Relaxed structures from a DFT study of the etch step *WF4 + *F → WF5(g) (the W is an adatom, and takes F from the terrace) on W(110) with 0.9 F per nm² on its terrace

They can include metastable forms and reference structures, such as a clean host or a free molecule. Learned potentials proposed many of the starting structures, and made any amorphous part.

A slab (5 F and 65 W atoms), relaxed in r2SCAN+rVV10 with the first 32 atoms held:
70
Lattice="10.9511 0 0 -3.6504 10.3248 0 0 0 22.5" pbc="T T F"
W 0.913 1.291 6
W 3.65 1.291 6
W 6.388 1.291 6
W 9.126 1.291 6
W 0 3.872 6
W 2.738 3.872 6
W 5.475 3.872 6
W 8.213 3.872 6
W -0.913 6.453 6
W 1.825 6.453 6
W 4.563 6.453 6
W 7.301 6.453 6
W -1.825 9.034 6
W 0.913 9.034 6
W 3.65 9.034 6
W 6.388 9.034 6
W 0 0 8.235
W 2.738 0 8.235
W 5.476 0 8.235
W 8.213 0 8.235
W -0.913 2.581 8.235
W 1.825 2.581 8.235
W 4.563 2.581 8.235
W 7.301 2.581 8.235
W -1.825 5.162 8.235
W 0.913 5.162 8.235
W 3.65 5.162 8.235
W 6.388 5.162 8.235
W -2.738 7.744 8.235
W 0 7.744 8.235
W 2.738 7.744 8.235
W 5.475 7.744 8.235
W 3.68 9.064 10.448
W 0.917 1.283 10.477
W 3.654 1.294 10.473
W 6.391 1.294 10.479
W 9.125 1.301 10.487
W -0.008 3.861 10.462
W 2.73 3.88 10.493
W 5.462 3.882 10.488
W 8.202 3.874 10.475
W -0.899 6.449 10.488
W 1.817 6.441 10.472
W 4.565 6.449 10.486
W 7.294 6.457 10.475
W -1.808 9.02 10.474
W 0.916 9.034 10.471
W 6.39 9.032 10.491
W 0.058 0.021 12.614
W 1.834 2.552 12.627
W 4.561 2.589 12.637
W 7.299 2.561 12.644
W 10.023 2.57 12.613
W 6.374 5.188 12.639
W 9.084 5.155 12.619
W -2.719 7.749 12.628
W 2.717 7.731 12.579
W -0.889 10.316 12.629
W 1.826 10.323 12.626
W 8.183 0.006 12.684
W 0.866 5.09 12.671
W 5.517 7.755 12.685
W 3.66 5.157 12.755
W -0.008 7.756 12.751
F 5.109 9.101 14.296
F 0.859 5.101 14.791
W 2.016 6.726 14.775
F 3.437 5.381 14.998
F 0.278 7.621 15
F 2.905 7.948 15.846

A slab (5 F and 65 W atoms), relaxed in r2SCAN+rVV10 with the first 32 atoms held:
70
Lattice="10.9511 0 0 -3.6504 10.3248 0 0 0 22.5" pbc="T T F"
W 0.913 1.291 6
W 3.65 1.291 6
W 6.388 1.291 6
W 9.126 1.291 6
W 0 3.872 6
W 2.738 3.872 6
W 5.475 3.872 6
W 8.213 3.872 6
W -0.913 6.453 6
W 1.825 6.453 6
W 4.563 6.453 6
W 7.301 6.453 6
W -1.825 9.034 6
W 0.913 9.034 6
W 3.65 9.034 6
W 6.388 9.034 6
W 0 0 8.235
W 2.738 0 8.235
W 5.476 0 8.235
W 8.213 0 8.235
W -0.913 2.581 8.235
W 1.825 2.581 8.235
W 4.563 2.581 8.235
W 7.301 2.581 8.235
W -1.825 5.162 8.235
W 0.913 5.162 8.235
W 3.65 5.162 8.235
W 6.388 5.162 8.235
W -2.738 7.744 8.235
W 0 7.744 8.235
W 2.738 7.744 8.235
W 5.475 7.744 8.235
W 3.697 9.044 10.447
W 0.919 1.286 10.475
W 3.651 1.291 10.477
W 6.383 1.295 10.474
W 9.128 1.3 10.48
W -0.011 3.86 10.463
W 2.728 3.879 10.489
W 5.46 3.881 10.485
W 8.202 3.877 10.471
W -0.902 6.45 10.484
W 1.815 6.444 10.47
W 4.555 6.456 10.484
W 7.276 6.473 10.491
W -1.806 9.021 10.482
W 0.921 9.029 10.48
W 6.402 9.039 10.463
W 5.484 0.012 12.627
W 8.22 0.003 12.604
W 1.829 2.542 12.623
W 4.552 2.582 12.639
W 7.287 2.579 12.64
W 10.021 2.565 12.613
W 6.38 5.145 12.619
W 9.088 5.153 12.617
W -2.716 7.746 12.618
W 2.747 7.756 12.599
W -3.639 10.322 12.615
W -0.895 10.321 12.634
W 0.862 5.103 12.666
W 3.649 5.143 12.732
W -0.003 7.751 12.754
W 5.483 7.765 12.873
F 0.879 5.103 14.783
W 2.025 6.737 14.778
F 5.555 7.636 14.751
F 3.447 5.397 14.985
F 0.271 7.614 14.992
F 2.859 7.968 15.876

A slab (5 F and 65 W atoms), relaxed in r2SCAN+rVV10 with the first 32 atoms held:
70
Lattice="10.9511 0 0 -3.6504 10.3248 0 0 0 22.5" pbc="T T F"
W 0.913 1.291 6
W 3.65 1.291 6
W 6.388 1.291 6
W 9.126 1.291 6
W 0 3.872 6
W 2.738 3.872 6
W 5.475 3.872 6
W 8.213 3.872 6
W -0.913 6.453 6
W 1.825 6.453 6
W 4.563 6.453 6
W 7.301 6.453 6
W -1.825 9.034 6
W 0.913 9.034 6
W 3.65 9.034 6
W 6.388 9.034 6
W 0 0 8.235
W 2.738 0 8.235
W 5.476 0 8.235
W 8.213 0 8.235
W -0.913 2.581 8.235
W 1.825 2.581 8.235
W 4.563 2.581 8.235
W 7.301 2.581 8.235
W -1.825 5.162 8.235
W 0.913 5.162 8.235
W 3.65 5.162 8.235
W 6.388 5.162 8.235
W -2.738 7.744 8.235
W 0 7.744 8.235
W 2.738 7.744 8.235
W 5.475 7.744 8.235
W 4.583 6.482 10.433
W 0.896 1.279 10.478
W 3.643 1.299 10.479
W 6.371 1.303 10.474
W 9.124 1.289 10.49
W 0.009 3.872 10.496
W 2.736 3.867 10.468
W 5.472 3.875 10.479
W 8.225 3.869 10.476
W -0.9 6.44 10.488
W 7.312 6.447 10.477
W 1.83 6.453 10.484
W -1.832 9.029 10.477
W 0.909 9.035 10.474
W 3.642 9.04 10.479
W 6.396 9.035 10.485
W 5.45 0.008 12.632
W 1.824 2.547 12.632
W 7.285 2.576 12.627
W -1.808 5.139 12.64
W 3.668 5.19 12.614
W 6.406 5.164 12.626
W 0.001 7.736 12.636
W 2.732 7.745 12.636
W 5.471 7.73 12.611
W 8.204 7.753 12.642
W -0.909 10.294 12.619
W 4.494 10.294 12.618
W 9.979 2.569 12.68
W -3.632 10.303 12.682
W 4.574 2.581 12.753
W 0.913 5.176 12.751
F 10.382 1.219 14.292
F 1.776 2.509 14.752
W 2.927 4.134 14.776
F 4.352 2.787 14.996
F 1.182 5.023 14.997
F 3.778 5.332 15.908

A molecule (5 F and 1 W atoms, net moment 1 μB), relaxed in r2SCAN+rVV10:
6
pbc="F F F"
W -0.001 -0.009 0.058
F 1.095 1.211 -0.754
F -1.008 -0.843 -1.224
F -1.343 1.309 0.227
F 1.341 -1.323 -0.143
F -0.085 -0.345 1.835

A slab (5 F and 65 W atoms), relaxed in r2SCAN+rVV10 with the first 32 atoms held:
70
Lattice="10.9511 0 0 -3.6504 10.3248 0 0 0 22.5" pbc="T T F"
W 0.913 1.291 6
W 3.65 1.291 6
W 6.388 1.291 6
W 9.126 1.291 6
W 0 3.872 6
W 2.738 3.872 6
W 5.475 3.872 6
W 8.213 3.872 6
W -0.913 6.453 6
W 1.825 6.453 6
W 4.563 6.453 6
W 7.301 6.453 6
W -1.825 9.034 6
W 0.913 9.034 6
W 3.65 9.034 6
W 6.388 9.034 6
W 0 0 8.235
W 2.738 0 8.235
W 5.476 0 8.235
W 8.213 0 8.235
W -0.913 2.581 8.235
W 1.825 2.581 8.235
W 4.563 2.581 8.235
W 7.301 2.581 8.235
W -1.825 5.162 8.235
W 0.913 5.162 8.235
W 3.65 5.162 8.235
W 6.388 5.162 8.235
W -2.738 7.744 8.235
W 0 7.744 8.235
W 2.738 7.744 8.235
W 5.475 7.744 8.235
W 2.719 3.845 10.45
W 6.407 9.061 10.45
W 0.913 1.291 10.484
W 3.659 1.276 10.472
W 6.388 1.291 10.473
W 9.117 1.305 10.472
W -0.017 3.875 10.472
W 5.457 3.881 10.486
W 8.19 3.889 10.485
W 1.84 6.439 10.486
W -0.913 6.453 10.474
W 4.563 6.453 10.479
W 7.286 6.467 10.486
W -1.808 9.031 10.472
W 0.936 9.017 10.485
W 3.669 9.025 10.486
W 0.018 0.025 12.602
W 8.209 0.059 12.618
W 4.567 2.522 12.618
W 1.807 2.557 12.602
W 7.29 2.595 12.632
W 10.022 2.593 12.639
W 0.855 5.147 12.618
W 9.109 5.169 12.632
W 0.017 7.738 12.632
W -2.68 7.76 12.618
W -0.896 10.313 12.639
W 1.836 10.311 12.632
W 3.582 5.067 12.675
W 5.544 7.839 12.675
W 6.343 5.195 12.757
W 2.783 7.711 12.758
W 4.564 6.453 14.718
F 3.425 4.843 14.866
F 6.184 5.305 14.916
F 2.943 7.6 14.914
F 5.698 8.066 14.867
F 4.566 6.453 16.632
